Relaxed structures: F-43m InAs(110) on I-42d CuAlS2(110)

3 cells of InAs(110) on 2 of CuAlS2(110), with [1-1-2] along [1-10]; the film is strained by +0.1% and −0.9% in the plane and +0.4% along its normal. The learned potential PET-MAD placed the film on the substrate, for up to three pairs of terminations. DFT then relaxed up to 6 Å on each side of the interface, with the rest of the substrate held and the rest of the film rigid, and the same atoms of each slab alone.

The interface (20 Al, 33 As, 20 Cu, 33 In and 40 S atoms), relaxed in r2SCAN+rVV10:
146
Lattice="4.3384 6.0726 0 -8.5 6.0726 0 0 0 56" pbc="T T F"
S -7.418 5.329 7.323
S -0.998 5.329 7.323
S -3.199 2.352 7.696
S -5.279 8.424 7.696
Al -1.331 3.421 8.244
Cu -5.635 6.247 8.234
Cu 0.784 6.247 8.234
Al -3.411 9.493 8.244
Cu -1.886 5.835 9.344
Cu -3.966 11.908 9.344
S 0.036 2.184 9.504
Al 2.129 3.019 9.525
S -2.045 8.257 9.504
Al 0.048 9.092 9.525
S -4.165 5.283 9.596
S 2.254 5.283 9.596
Cu -1.04 3.022 11.35
S -7.402 5.323 11.42
S -0.983 5.323 11.42
Al -5.267 6.083 11.391
Al 1.153 6.083 11.391
S -5.289 8.342 11.391
S 1.13 8.342 11.391
Cu -3.121 9.095 11.35
S -4.214 5.333 13.239
S 2.205 5.333 13.239
Al 0 0 13.263
S 0.008 2.257 13.288
Cu -4.25 3.036 13.263
Cu 2.169 3.036 13.263
Al -2.081 6.073 13.263
S -2.073 8.33 13.288
Al -1.04 3.036 15.129
S -1.033 5.293 15.104
Cu -5.29 6.073 15.129
Cu 1.129 6.073 15.129
Al -3.121 9.109 15.129
S -3.114 11.366 15.104
S -3.173 2.297 15.154
S -5.254 8.37 15.154
Cu 0 0 16.995
S 0.036 2.297 16.97
Al -4.25 3.036 16.995
Al 2.169 3.036 16.995
S -4.242 5.293 17.019
S 2.177 5.293 17.019
Cu -2.081 6.073 16.995
S -2.045 8.37 16.97
S -5.283 8.33 18.836
S 1.136 8.33 18.836
Cu -1.04 3.036 18.861
S -7.423 5.333 18.885
S -1.004 5.333 18.885
Al -5.29 6.073 18.861
Al 1.129 6.073 18.861
Cu -3.121 9.109 18.861
S 0.094 2.246 20.65
S 2.23 5.32 20.731
S -4.223 5.351 20.747
Al -8.476 6.066 20.73
Al -2.088 6.119 20.702
S -2.127 8.365 20.72
Cu 0.032 9.121 20.701
Cu -6.234 9.079 20.843
Al -1.097 3.078 22.351
S -3.18 2.28 22.546
S -0.934 5.321 22.478
S -7.411 5.311 22.597
Al -3.13 9.115 22.614
Cu -5.154 6.03 22.782
Cu 1.317 6.042 22.768
S -5.27 8.335 22.824
Cu 3.809 6.17 23.932
Cu -2.402 6.136 23.967
S -0.246 2.346 24.233
S -1.834 8.307 24.215
Al -4.084 3 24.505
Al 1.903 2.889 24.625
S 2.047 5.141 24.788
S -4.234 5.225 24.75
In 3.354 6.531 26.723
As 1.157 8.057 26.653
As -7.034 7.721 26.785
As -3.194 8.128 26.897
In -4.916 6.234 27.136
In -1.044 6.77 27.288
In 1.343 3.275 28.881
As 3.353 4.968 28.924
In -3.062 3.312 28.963
As -0.864 4.768 28.957
In -3.142 9.338 29.148
As -5.25 4.691 29.173
As 1.204 1.841 31.12
In -0.854 6.299 31.146
As 1.268 7.874 31.139
In -5.184 6.352 31.196
In 3.398 6.357 31.161
As -3.014 7.812 31.256
In -3.053 3.299 33.327
In 1.226 3.299 33.327
As -5.188 4.828 33.327
As -0.909 4.828 33.327
As 3.371 4.828 33.327
In -2.995 9.372 33.327
As 1.202 1.791 35.487
In -5.164 6.336 35.487
In -0.884 6.336 35.487
In 3.395 6.336 35.487
As -3.019 7.864 35.487
As 1.261 7.864 35.487
In -3.053 3.299 37.647
In 1.226 3.299 37.647
As -5.188 4.828 37.648
As -0.909 4.828 37.648
As 3.371 4.828 37.648
In -2.995 9.372 37.647
As 1.202 1.791 39.808
In -5.164 6.336 39.807
In -0.884 6.336 39.807
In 3.395 6.336 39.807
As -3.019 7.864 39.808
As 1.261 7.864 39.808
In -3.053 3.299 41.968
In 1.226 3.299 41.968
As -5.188 4.828 41.968
As -0.909 4.828 41.968
As 3.371 4.828 41.968
In -2.995 9.372 41.968
In -5.166 6.359 44.092
In -0.887 6.359 44.092
In 3.393 6.359 44.092
As 1.199 1.825 44.151
As -3.022 7.898 44.151
As 1.258 7.898 44.151
As -5.2 4.823 46.252
As -0.921 4.823 46.252
As 3.358 4.823 46.252
In -3.067 3.296 46.372
In 1.213 3.296 46.372
In -3.008 9.368 46.372
In -0.95 0.707 47.959
In -5.17 6.779 47.959
In -0.891 6.779 47.959
As 1.19 2.004 48.694
As -3.03 8.077 48.694
As 1.249 8.077 48.694

The strained slab of F-43m InAs(110) alone (33 As and 33 In atoms), relaxed in r2SCAN+rVV10:
66
Lattice="4.3384 6.0726 0 -8.5 6.0726 0 0 0 35.84" pbc="T T F"
As 1.197 2.009 6.869
As -3.023 8.082 6.868
As 1.256 8.082 6.868
In -0.945 0.719 7.608
In -5.165 6.792 7.608
In -0.886 6.792 7.608
In -3.062 3.297 9.185
In 1.217 3.297 9.185
In -3.003 9.37 9.185
As -5.196 4.831 9.321
As -0.916 4.831 9.321
As 3.363 4.831 9.321
As 1.197 1.837 11.414
As -3.024 7.91 11.414
As 1.256 7.91 11.414
In -5.168 6.37 11.474
In -0.889 6.37 11.474
In 3.39 6.37 11.474
In -3.063 3.311 13.6
In 1.216 3.311 13.6
As -5.198 4.839 13.6
As -0.918 4.839 13.6
As 3.361 4.839 13.6
In -3.004 9.384 13.6
As 1.192 1.803 15.761
In -5.173 6.347 15.76
In -0.894 6.347 15.76
In 3.385 6.347 15.76
As -3.029 7.876 15.761
As 1.251 7.876 15.761
In -3.063 3.311 17.92
In 1.216 3.311 17.92
As -5.198 4.839 17.921
As -0.918 4.839 17.921
As 3.361 4.839 17.921
In -3.004 9.384 17.92
As 1.192 1.803 20.081
In -5.173 6.347 20.081
In -0.894 6.347 20.081
In 3.385 6.347 20.081
As -3.029 7.876 20.081
As 1.251 7.876 20.081
In -3.063 3.311 22.241
In 1.216 3.311 22.241
As -5.198 4.839 22.241
As -0.918 4.839 22.241
As 3.361 4.839 22.241
In -3.004 9.384 22.241
As 1.189 1.837 24.425
In -5.176 6.37 24.365
In -0.897 6.37 24.365
In 3.383 6.37 24.365
As -3.032 7.91 24.425
As 1.248 7.91 24.425
As -5.21 4.835 26.525
As -0.931 4.835 26.525
As 3.349 4.835 26.525
In -3.076 3.307 26.646
In 1.203 3.307 26.646
In -3.018 9.38 26.646
In -0.96 0.719 28.232
In -5.18 6.791 28.232
In -0.901 6.791 28.232
As 1.181 2.016 28.967
As -3.04 8.089 28.967
As 1.239 8.089 28.967
